Relaxed crystal structures

TiSb (P63/mmc), relaxed in revTPSS:
{"group": "P6_3/mmc", "cell": {"a": 4.021, "c": 6.226}, "sites": [["Ti", "2a", 0, 0, 0], ["Sb", "2c", "1/3", "2/3", 0.25]]}

Ti6IrGa (Pm-3), relaxed in LDA:
{"group": "Pm-3", "cell": {"a": 4.923}, "sites": [["Ti", "6f", 0.2457, 0, 0.5], ["Ir", "1a", 0, 0, 0], ["Ga", "1b", 0.5, 0.5, 0.5]]}

Ti2NbBi (P42/mmc), relaxed in LDA:
{"group": "P4_2/mmc", "cell": {"a": 5.222, "c": 5.21}, "sites": [["Ti", "4k", 0.2517, 0.5, 0.5], ["Nb", "2e", 0, 0, 0.25], ["Bi", "2c", 0, 0.5, 0]]}
